Relaxed structures from a DFT study of F on Te's site at the coherent twin boundary on (111) in ZnTe (F-43m)

They can include metastable forms and reference structures, such as a clean host or a free molecule. Learned potentials proposed many of the starting structures, and made any amorphous part.

A guest at one site (FTe119Zn120, charge +1), relaxed in r2SCAN:
240
Lattice="12.9704 -7.4884 0 0 14.9769 0 0 0 35.3345" pbc="T T T"
Zn 0.216 -0.123 0.163
F 0.647 14.601 2.106
Te 6.473 -3.737 2.622
Te 10.754 -3.718 2.616
Te 4.315 0.026 2.591
Te 8.616 0.002 2.621
Te 12.956 -0.002 2.626
Te 10.812 3.701 2.605
Te 2.201 3.765 2.606
Te 6.48 3.759 2.626
Te 4.307 7.515 2.621
Te 8.598 7.524 2.616
Te 2.136 11.228 2.59
Zn 2.075 -1.197 3.241
Zn 6.453 -1.246 3.517
Zn 10.775 -1.205 3.528
Zn 4.346 2.49 3.538
Zn 8.618 2.482 3.52
Zn 6.433 6.249 3.528
Zn 2.161 6.274 3.521
Zn 0.017 9.969 3.538
Zn 4.306 10.012 3.516
Zn 8.607 -4.968 3.568
Zn 12.964 -4.425 3.715
Zn 10.315 5.963 3.714
Te 2.07 -1.194 5.968
Te 8.594 -4.961 6.184
Te 12.943 -4.982 6.217
Te 6.444 -1.226 6.152
Te 10.777 -1.231 6.168
Te 4.308 2.515 6.166
Te 8.626 2.513 6.162
Te 12.947 2.501 6.165
Te 2.137 6.252 6.162
Te 6.455 6.261 6.168
Te 10.787 6.26 6.217
Te 4.284 10.01 6.151
Zn 4.233 -2.443 6.972
Zn 2.172 1.227 7.036
Zn 0.024 12.484 7.036
Zn 10.733 -6.196 7.074
Zn 8.604 -2.459 7.071
Zn 12.942 -2.45 7.09
Zn 6.465 1.263 7.06
Zn 10.78 1.264 7.069
Zn 4.296 5.01 7.069
Zn 8.594 4.995 7.09
Zn 2.14 8.747 7.06
Zn 6.431 8.756 7.071
Te 4.278 -2.47 9.642
Te 10.785 -6.226 9.712
Te 8.618 -2.479 9.712
Te 12.946 -2.477 9.724
Te 2.141 1.252 9.683
Te 6.464 1.262 9.704
Te 10.787 1.264 9.712
Te 4.299 5.004 9.712
Te 8.619 5.004 9.724
Te 12.956 5.009 9.683
Te 2.14 8.749 9.704
Te 6.456 8.754 9.712
Zn 8.619 -4.976 10.604
Zn 12.957 -4.982 10.595
Zn 2.142 -1.236 10.598
Zn 6.44 -1.239 10.582
Zn 10.779 -1.23 10.61
Zn 4.3 2.504 10.594
Zn 8.623 2.503 10.61
Zn 12.952 2.513 10.594
Zn 10.793 6.247 10.595
Zn 2.144 6.258 10.61
Zn 6.455 6.258 10.61
Zn 4.293 10.02 10.582
Te 8.632 -4.983 13.239
Te 12.959 -4.985 13.233
Te 2.147 -1.239 13.232
Te 6.462 -1.242 13.223
Te 10.791 -1.238 13.244
Te 4.306 2.503 13.233
Te 8.63 2.504 13.244
Te 12.956 2.509 13.233
Te 10.797 6.248 13.233
Te 2.147 6.252 13.244
Te 6.468 6.251 13.244
Te 4.307 10.003 13.224
Zn 12.958 -7.481 14.123
Zn 6.468 -3.734 14.123
Zn 10.796 -3.737 14.124
Zn 4.308 0.008 14.124
Zn 8.623 0.004 14.122
Zn 12.955 0.013 14.126
Zn 2.149 3.753 14.126
Zn 6.466 3.751 14.126
Zn 10.795 3.751 14.125
Zn 4.308 7.507 14.122
Zn 8.635 7.496 14.124
Zn 2.148 11.242 14.124
Te 12.964 -7.485 16.765
Te 6.478 -3.74 16.765
Te 10.803 -3.741 16.766
Te 4.316 0.003 16.766
Te 8.636 0.002 16.765
Te 12.963 0.006 16.768
Te 2.155 3.749 16.767
Te 6.477 3.747 16.768
Te 10.802 3.748 16.767
Te 4.316 7.496 16.765
Te 8.641 7.492 16.766
Te 2.155 11.237 16.766
Zn 10.804 -6.238 17.651
Zn 4.317 -2.493 17.652
Zn 8.641 -2.494 17.651
Zn 12.964 -2.492 17.651
Zn 2.156 1.251 17.651
Zn 6.477 1.251 17.654
Zn 10.8 1.25 17.651
Zn 4.317 4.999 17.651
Zn 8.64 4.995 17.651
Zn 12.964 4.996 17.651
Zn 2.156 8.742 17.654
Zn 6.48 8.741 17.651
Te 10.811 -6.242 20.297
Te 4.325 -2.497 20.297
Te 8.649 -2.498 20.297
Te 2.163 1.247 20.297
Te 6.487 1.246 20.3
Te 10.81 1.246 20.297
Te 0.002 4.991 20.297
Te 4.326 4.992 20.297
Te 8.649 4.991 20.297
Te 2.165 8.736 20.3
Te 6.488 8.736 20.297
Te 0.002 12.48 20.297
Zn 8.65 -4.994 21.179
Zn 6.488 -1.252 21.181
Zn 10.811 -1.251 21.179
Zn 2.164 -1.25 21.179
Zn 0.002 2.495 21.178
Zn 4.326 2.495 21.178
Zn 8.65 2.495 21.179
Zn 2.164 6.238 21.179
Zn 6.489 6.239 21.179
Zn 10.811 6.239 21.178
Zn 0.002 9.983 21.178
Zn 4.328 9.984 21.181
Te 8.66 -5 23.829
Te 2.172 -1.254 23.828
Te 6.496 -1.259 23.831
Te 10.82 -1.256 23.828
Te 0.01 2.49 23.828
Te 4.333 2.489 23.827
Te 8.659 2.491 23.828
Te 2.172 6.233 23.828
Te 6.498 6.235 23.828
Te 10.82 6.235 23.828
Te 0.011 9.98 23.827
Te 4.338 9.981 23.831
Zn 6.504 -3.755 24.722
Zn 10.82 -3.753 24.715
Zn 0.011 -0.006 24.712
Zn 4.336 -0.008 24.711
Zn 8.658 -0.007 24.708
Zn 2.172 3.735 24.712
Zn 6.495 3.737 24.71
Zn 10.822 3.74 24.712
Zn 0.011 7.483 24.709
Zn 4.335 7.482 24.707
Zn 8.66 7.482 24.715
Zn 2.175 11.226 24.711
Te 6.523 -3.765 27.388
Te 10.83 -3.757 27.38
Te 0.021 -0.011 27.376
Te 4.345 -0.015 27.374
Te 8.667 -0.01 27.369
Te 2.177 3.728 27.375
Te 6.501 3.731 27.372
Te 10.831 3.74 27.375
Te 0.019 7.482 27.372
Te 4.343 7.477 27.369
Te 8.669 7.477 27.38
Te 2.186 11.222 27.374
Zn 10.829 -1.257 28.248
Zn 8.669 2.487 28.242
Zn 2.181 6.227 28.242
Zn 6.504 6.228 28.248
Zn 8.686 -5.014 28.288
Zn 2.183 -1.26 28.253
Zn 6.509 -1.264 28.25
Zn 0.017 2.48 28.263
Zn 4.341 2.481 28.254
Zn 10.831 6.234 28.263
Zn 0.022 9.978 28.254
Zn 4.35 9.973 28.25
Te 2.19 -1.264 30.909
Te 6.518 -1.27 30.903
Te 10.833 -1.26 30.901
Te 0.025 2.477 30.923
Te 4.345 2.474 30.91
Te 8.677 2.484 30.893
Te 2.188 6.222 30.893
Te 6.508 6.227 30.9
Te 10.839 6.229 30.923
Te 0.03 9.978 30.909
Te 4.359 9.968 30.903
Te 8.716 -5.031 30.954
Zn 4.355 -2.514 31.776
Zn 8.678 -2.52 31.778
Zn 2.182 1.226 31.788
Zn 6.518 1.231 31.759
Zn 10.837 1.236 31.768
Zn 0.025 4.982 31.766
Zn 4.349 4.975 31.768
Zn 8.669 4.977 31.766
Zn 2.193 8.717 31.759
Zn 6.522 8.722 31.777
Zn 0.03 12.475 31.788
Zn 10.882 -6.282 31.882
Te 4.349 -2.51 34.43
Te 8.684 -2.527 34.435
Te 6.542 1.236 34.413
Te 10.837 1.234 34.427
Te 0.017 4.988 34.425
Te 4.351 4.976 34.427
Te 8.66 4.981 34.425
Te 2.201 8.695 34.412
Te 6.531 8.721 34.435
Te 2.215 1.236 34.456
Te 0.038 12.443 34.455
Te 10.963 -6.329 34.58
Zn 6.509 -3.757 35.301
Zn 10.849 -3.784 35.281
Zn 4.393 -0.002 35.282
Zn 8.685 -0.025 35.303
Zn 2.174 3.745 35.27
Zn 6.504 3.723 35.306
Zn 10.816 3.735 35.27
Zn 0.028 7.485 35.307
Zn 4.365 7.469 35.303
Zn 8.703 7.475 35.28
Zn 2.199 11.175 35.282

A guest at one site (FTe119Zn120, charge +1), relaxed in r2SCAN:
240
Lattice="12.9704 -7.4884 0 0 14.9769 0 0 0 35.3345" pbc="T T T"
Zn 4.331 -0.038 0.026
Zn 8.639 7.45 0.026
Te 6.49 -3.748 2.635
Te 10.76 -3.725 2.606
Te 8.581 0.01 2.638
Te 6.481 3.74 2.635
Te 10.839 3.72 2.626
Te 2.211 3.764 2.606
Te 0 7.45 2.635
Te 4.39 7.498 2.638
Te 2.132 11.208 2.626
Te 4.129 -0.042 2.661
Te 8.841 7.446 2.661
F 0 14.213 3.156
Zn 6.382 -1.243 3.518
Zn 10.757 -1.212 3.524
Zn 4.342 2.449 3.537
Zn 8.646 2.51 3.527
Zn 6.588 6.246 3.518
Zn 2.214 6.276 3.524
Zn 0 9.93 3.524
Zn 8.629 9.937 3.537
Zn 4.325 9.998 3.527
Zn 11.089 6.167 3.57
Zn 1.882 13.655 3.57
Zn 0 3.066 3.718
Te 8.638 -4.982 6.168
Te 6.468 -1.237 6.157
Te 10.802 -1.242 6.163
Te 0 2.492 6.216
Te 4.334 2.507 6.168
Te 8.653 2.503 6.164
Te 2.169 6.246 6.163
Te 10.847 6.247 6.184
Te 6.503 6.252 6.158
Te 0 9.988 6.168
Te 4.317 9.991 6.165
Te 2.124 13.736 6.184
Zn 4.313 -2.489 7.05
Zn 8.658 4.999 7.049
Zn 8.634 -2.481 7.056
Zn 2.201 1.247 7.076
Zn 6.494 1.254 7.065
Zn 10.813 1.256 7.065
Zn 0 5.024 7.081
Zn 4.337 5.008 7.057
Zn 2.158 8.744 7.065
Zn 6.477 8.743 7.065
Zn 10.77 8.736 7.077
Zn 0 12.468 7.12
Te 10.809 -6.235 9.717
Te 4.318 -2.488 9.701
Te 8.642 -2.49 9.704
Te 2.162 1.254 9.717
Te 6.488 1.255 9.71
Te 10.808 1.252 9.712
Te 0 5.004 9.719
Te 4.329 4.999 9.705
Te 8.653 5.001 9.7
Te 2.163 8.741 9.711
Te 6.483 8.743 9.71
Te 0 12.476 9.749
Zn 8.642 -4.984 10.602
Zn 2.166 -1.244 10.613
Zn 6.481 -1.243 10.599
Zn 10.8 -1.241 10.605
Zn 0 2.506 10.605
Zn 4.329 2.504 10.602
Zn 8.649 2.506 10.6
Zn 2.171 6.248 10.605
Zn 6.491 6.246 10.599
Zn 10.805 6.244 10.613
Zn 0 9.974 10.618
Zn 4.322 9.994 10.6
Te 8.646 -4.988 13.24
Te 2.165 -1.244 13.248
Te 6.485 -1.245 13.238
Te 10.808 -1.246 13.242
Te 0.001 2.5 13.242
Te 4.325 2.5 13.24
Te 8.648 2.501 13.239
Te 2.164 6.243 13.242
Te 6.487 6.244 13.238
Te 10.807 6.245 13.248
Te 4.324 9.99 13.239
Te 0.001 9.983 13.252
Zn 6.485 -3.74 14.125
Zn 10.807 -3.741 14.126
Zn 0.001 0.003 14.128
Zn 4.327 0.005 14.128
Zn 8.646 0.004 14.123
Zn 2.164 3.747 14.126
Zn 6.487 3.749 14.125
Zn 10.808 3.746 14.129
Zn 0.001 7.486 14.13
Zn 4.326 7.493 14.123
Zn 8.644 7.493 14.128
Zn 2.163 11.235 14.129
Te 6.485 -3.742 16.768
Te 10.809 -3.744 16.769
Te 0.001 0.002 16.771
Te 4.325 0.002 16.77
Te 8.647 0.002 16.767
Te 2.162 3.745 16.769
Te 6.486 3.746 16.768
Te 10.809 3.745 16.771
Te 0.001 7.487 16.772
Te 4.324 7.49 16.767
Te 8.646 7.491 16.77
Te 2.163 11.234 16.771
Zn 8.647 -2.494 17.649
Zn 4.324 4.994 17.649
Zn 10.808 -6.239 17.651
Zn 4.324 -2.494 17.65
Zn 2.163 1.249 17.651
Zn 10.809 1.248 17.65
Zn 6.487 1.25 17.651
Zn 0 4.991 17.652
Zn 8.647 4.994 17.65
Zn 2.162 8.737 17.65
Zn 6.484 8.739 17.651
Zn 0 12.482 17.651
Te 10.809 -6.241 20.297
Te 4.324 -2.496 20.296
Te 8.647 -2.497 20.295
Te 2.163 1.247 20.297
Te 6.486 1.248 20.297
Te 10.809 1.247 20.297
Te 0 4.991 20.298
Te 4.324 4.992 20.295
Te 8.647 4.992 20.297
Te 2.162 8.736 20.297
Te 6.485 8.737 20.297
Te 0 12.48 20.297
Zn 8.647 -4.993 21.174
Zn 2.162 -1.249 21.175
Zn 6.486 -1.248 21.174
Zn 10.809 -1.249 21.174
Zn 0 2.495 21.174
Zn 4.324 2.496 21.174
Zn 8.648 2.496 21.174
Zn 2.163 6.239 21.174
Zn 6.485 6.24 21.174
Zn 10.809 6.239 21.175
Zn 0 9.984 21.175
Zn 4.323 9.984 21.174
Te 6.485 -1.25 23.823
Te 10.808 -1.25 23.823
Te 0 2.493 23.824
Te 4.325 2.494 23.824
Te 8.648 2.494 23.823
Te 2.163 6.238 23.823
Te 6.486 6.239 23.823
Te 10.809 6.238 23.825
Te 0 9.983 23.825
Te 4.323 9.983 23.824
Te 8.646 9.983 23.823
Te 2.162 13.726 23.824
Zn 10.808 -3.746 24.702
Zn 4.323 -0.002 24.703
Zn 8.646 -0.002 24.703
Zn 2.162 3.742 24.702
Zn 6.487 3.743 24.703
Zn 10.808 3.741 24.706
Zn 0 7.486 24.701
Zn 4.324 7.487 24.703
Zn 8.647 7.486 24.704
Zn 2.162 11.23 24.707
Zn 6.484 11.231 24.703
Zn 0 14.974 24.703
Te 10.808 -3.747 27.365
Te 4.324 -0.003 27.367
Te 8.645 -0.002 27.366
Te 2.163 3.742 27.365
Te 6.488 3.743 27.367
Te 10.807 3.739 27.371
Te 0 7.483 27.364
Te 4.326 7.487 27.366
Te 8.647 7.485 27.368
Te 2.164 11.227 27.371
Te 6.483 11.231 27.367
Te 0.001 14.972 27.367
Zn 6.486 -1.25 28.245
Zn 10.807 -1.25 28.24
Zn 0 2.492 28.235
Zn 4.326 2.494 28.236
Zn 2.165 6.239 28.24
Zn 6.485 6.238 28.245
Zn 10.809 6.236 28.242
Zn 0 9.978 28.24
Zn 8.645 9.983 28.236
Zn 2.163 13.725 28.242
Zn 8.645 2.491 28.252
Zn 4.326 9.98 28.252
Te 6.485 -1.252 30.9
Te 10.804 -1.25 30.893
Te 0 2.493 30.893
Te 4.334 2.499 30.892
Te 8.641 2.488 30.908
Te 2.167 6.239 30.893
Te 6.486 6.237 30.9
Te 10.807 6.234 30.901
Te 0 9.966 30.895
Te 4.33 9.976 30.908
Te 8.637 9.987 30.892
Te 2.164 13.722 30.901
Zn 2.176 1.252 31.738
Zn 0 4.996 31.746
Zn 10.795 8.741 31.738
Zn 0 12.458 31.746
Zn 8.647 -2.496 31.774
Zn 6.48 1.238 31.789
Zn 10.804 1.242 31.778
Zn 4.324 4.992 31.775
Zn 8.642 4.985 31.773
Zn 2.167 8.731 31.778
Zn 6.491 8.726 31.789
Zn 4.329 12.473 31.773
Te 10.767 -6.216 34.419
Te 8.643 -2.496 34.431
Te 6.466 1.234 34.448
Te 10.801 1.239 34.435
Te 2.204 1.272 34.419
Te 0 5.02 34.405
Te 4.328 4.992 34.432
Te 8.634 4.981 34.43
Te 2.17 8.728 34.434
Te 6.505 8.722 34.448
Te 0 12.42 34.426
Te 4.337 12.469 34.431
Zn 0 14.969 34.727
Zn 10.83 -3.701 35.282
Zn 8.637 -0.001 35.326
Zn 6.478 3.728 35.325
Zn 10.769 3.725 35.321
Zn 2.141 3.787 35.282
Zn 0 7.507 35.325
Zn 4.334 7.488 35.327
Zn 2.202 11.214 35.321
Zn 6.494 11.217 35.325

A guest at one site (FTe119Zn120, charge +1), relaxed in r2SCAN:
240
Lattice="12.9704 -7.4884 0 0 14.9769 0 0 0 35.3345" pbc="T T T"
Te 12.961 -7.483 2.633
Te 6.476 -3.739 2.634
Te 10.8 -3.74 2.632
Te 4.314 0.005 2.632
Te 8.634 0.003 2.636
Te 12.96 0.007 2.631
Te 2.152 3.75 2.631
Te 6.473 3.749 2.631
Te 10.799 3.749 2.631
Te 4.314 7.498 2.636
Te 8.638 7.493 2.632
Te 2.153 11.239 2.631
Zn 8.638 -4.987 3.51
Zn 12.962 -4.987 3.511
Zn 2.152 -1.242 3.51
Zn 6.47 -1.245 3.518
Zn 10.798 -1.242 3.509
Zn 4.311 2.5 3.511
Zn 8.635 2.503 3.507
Zn 12.961 2.505 3.511
Zn 2.15 6.247 3.507
Zn 6.475 6.246 3.509
Zn 10.799 6.245 3.511
Zn 4.313 9.996 3.518
Te 8.631 -4.983 6.162
Te 12.955 -4.984 6.165
Te 2.141 -1.236 6.165
Te 6.457 -1.243 6.172
Te 10.79 -1.239 6.161
Te 4.302 2.502 6.163
Te 8.628 2.509 6.159
Te 12.955 2.512 6.163
Te 10.793 6.25 6.165
Te 2.141 6.251 6.159
Te 6.468 6.252 6.161
Te 4.305 10.007 6.172
Zn 10.792 -6.231 7.043
Zn 8.625 -2.485 7.039
Zn 12.951 -2.488 7.044
Zn 6.468 1.257 7.038
Zn 10.791 1.261 7.031
Zn 4.304 5.002 7.031
Zn 8.63 5.005 7.044
Zn 2.145 8.747 7.038
Zn 6.465 8.75 7.039
Zn 4.289 -2.476 7.078
Zn 2.141 1.254 7.052
Zn 12.954 5.007 7.052
Te 10.782 -6.226 9.71
Te 8.613 -2.481 9.704
Te 12.942 -2.49 9.711
Te 2.135 1.258 9.724
Te 6.464 1.261 9.703
Te 10.784 1.266 9.695
Te 4.295 5.003 9.695
Te 8.627 5.013 9.711
Te 12.947 5.01 9.725
Te 2.139 8.748 9.703
Te 6.455 8.758 9.704
Te 4.256 -2.458 9.756
Zn 8.618 -4.976 10.582
Zn 12.943 -4.988 10.593
Zn 6.451 -1.235 10.583
Zn 10.779 -1.229 10.564
Zn 4.303 2.511 10.573
Zn 8.624 2.513 10.575
Zn 12.947 2.506 10.573
Zn 2.135 6.252 10.575
Zn 6.454 6.256 10.565
Zn 10.79 6.26 10.594
Zn 4.294 10.007 10.584
Zn 2.09 -1.207 10.687
Te 8.623 -4.979 13.234
Te 6.442 -1.233 13.239
Te 10.771 -1.206 13.216
Te 4.313 2.507 13.23
Te 8.622 2.512 13.232
Te 12.955 2.5 13.23
Te 2.135 6.254 13.232
Te 6.431 6.251 13.216
Te 4.288 10.015 13.24
Te 12.935 -4.954 13.258
Te 10.758 6.252 13.259
Te 2.009 -1.161 13.383
Zn 6.464 -3.733 14.105
Zn 10.774 -3.687 14.084
Zn 4.27 0.013 14.084
Zn 8.607 0.019 14.107
Zn 12.944 0.003 14.11
Zn 10.798 3.743 14.075
Zn 2.157 3.753 14.075
Zn 6.469 3.765 14.11
Zn 4.287 7.513 14.107
Zn 8.58 7.489 14.085
Zn 2.123 11.272 14.085
Zn 12.757 -7.365 14.299
F 12.327 -7.116 16.243
Te 10.835 -3.74 16.727
Te 10.77 3.722 16.745
Te 2.16 3.786 16.744
Te 8.657 7.461 16.728
Te 4.373 -0.037 16.754
Te 8.665 -0.028 16.759
Te 6.492 3.729 16.764
Te 0.015 7.489 16.764
Te 4.356 7.485 16.759
Te 2.217 11.206 16.755
Te 6.498 11.223 16.76
Zn 10.898 -6.292 17.375
Zn 4.364 -2.521 17.707
Zn 8.665 -2.526 17.655
Zn 12.954 -2.482 17.677
Zn 6.539 1.238 17.666
Zn 10.811 1.212 17.66
Zn 4.354 5.005 17.66
Zn 8.625 4.997 17.677
Zn 2.196 8.692 17.665
Zn 6.519 8.732 17.655
Zn 2.655 1.523 17.853
Zn 0.007 11.913 17.853
Te 10.902 8.68 20.102
Te 8.688 -2.524 20.29
Te 6.516 1.226 20.305
Te 10.833 1.235 20.302
Te 0.022 4.985 20.305
Te 4.345 4.974 20.302
Te 8.662 4.973 20.305
Te 2.194 8.717 20.305
Te 6.528 8.711 20.29
Te 4.378 12.447 20.324
Te 2.184 1.226 20.356
Te 0.028 12.468 20.357
Zn 8.74 9.929 21.105
Zn 12.946 -4.999 21.168
Zn 6.541 -1.269 21.203
Zn 10.83 -1.26 21.196
Zn 4.377 2.49 21.224
Zn 8.674 2.478 21.201
Zn 2.188 6.222 21.201
Zn 6.504 6.224 21.197
Zn 10.8 6.26 21.168
Zn 0.029 9.937 21.224
Zn 4.367 9.942 21.203
Zn 2.239 13.682 21.207
Te 6.517 -1.267 23.834
Te 10.83 -1.263 23.832
Te 0.014 2.477 23.806
Te 4.35 2.48 23.848
Te 8.669 2.482 23.835
Te 2.182 6.224 23.835
Te 6.506 6.226 23.832
Te 10.83 6.234 23.806
Te 0.025 9.966 23.848
Te 4.354 9.963 23.834
Te 8.696 9.953 23.766
Te 2.185 13.713 23.836
Zn 10.825 -3.764 24.715
Zn 4.353 -0.022 24.731
Zn 8.673 -0.013 24.733
Zn 2.175 3.726 24.718
Zn 6.512 3.735 24.736
Zn 10.828 3.738 24.718
Zn 0.019 7.465 24.735
Zn 4.345 7.468 24.733
Zn 8.67 7.48 24.716
Zn 2.193 11.213 24.731
Zn 6.535 11.201 24.697
Zn 0.015 14.966 24.719
Te 10.823 -3.757 27.364
Te 4.341 -0.013 27.376
Te 8.664 -0.009 27.379
Te 2.173 3.73 27.368
Te 6.501 3.735 27.38
Te 10.825 3.738 27.368
Te 0.014 7.477 27.38
Te 4.338 7.475 27.378
Te 8.663 7.48 27.364
Te 2.181 11.221 27.376
Te 6.51 11.216 27.353
Te 0.015 14.966 27.367
Zn 6.504 -1.267 28.26
Zn 10.823 -1.262 28.266
Zn 0.012 2.485 28.262
Zn 4.336 2.486 28.265
Zn 8.665 2.489 28.267
Zn 2.176 6.226 28.267
Zn 6.503 6.233 28.266
Zn 10.822 6.233 28.263
Zn 0.014 9.976 28.265
Zn 4.348 9.975 28.26
Zn 8.664 9.973 28.264
Zn 2.176 13.719 28.265
Te 8.654 -4.998 30.904
Te 2.168 -1.253 30.905
Te 6.493 -1.257 30.902
Te 10.815 -1.256 30.906
Te 0.006 2.49 30.903
Te 4.33 2.491 30.905
Te 8.656 2.491 30.907
Te 2.169 6.233 30.907
Te 6.494 6.236 30.906
Te 10.816 6.236 30.903
Te 0.006 9.979 30.905
Te 4.333 9.98 30.902
Zn 10.815 -6.245 31.79
Zn 4.33 -2.501 31.789
Zn 8.653 -2.502 31.791
Zn 2.167 1.244 31.789
Zn 6.492 1.241 31.786
Zn 10.815 1.241 31.791
Zn 0.006 4.986 31.791
Zn 4.332 4.988 31.791
Zn 8.654 4.988 31.791
Zn 2.17 8.732 31.786
Zn 6.492 8.733 31.791
Zn 0.006 12.476 31.789
Te 10.808 -6.241 34.435
Te 4.323 -2.496 34.435
Te 8.646 -2.497 34.437
Te 2.16 1.248 34.435
Te 6.484 1.247 34.433
Te 10.806 1.247 34.437
Te -0.001 4.992 34.436
Te 4.323 4.994 34.437
Te 8.646 4.992 34.436
Te 2.161 8.737 34.433
Te 6.484 8.737 34.437
Te -0.001 12.481 34.435
Zn 12.969 -7.488 35.317
Zn 6.483 -3.744 35.319
Zn 10.807 -3.744 35.318
Zn 4.322 0 35.316
Zn 8.643 -0.001 35.32
Zn 2.16 3.745 35.317
Zn 6.483 3.744 35.316
Zn 10.807 3.744 35.317
Zn -0.001 7.49 35.316
Zn 4.322 7.491 35.32
Zn 8.646 7.489 35.317
Zn 2.16 11.233 35.316
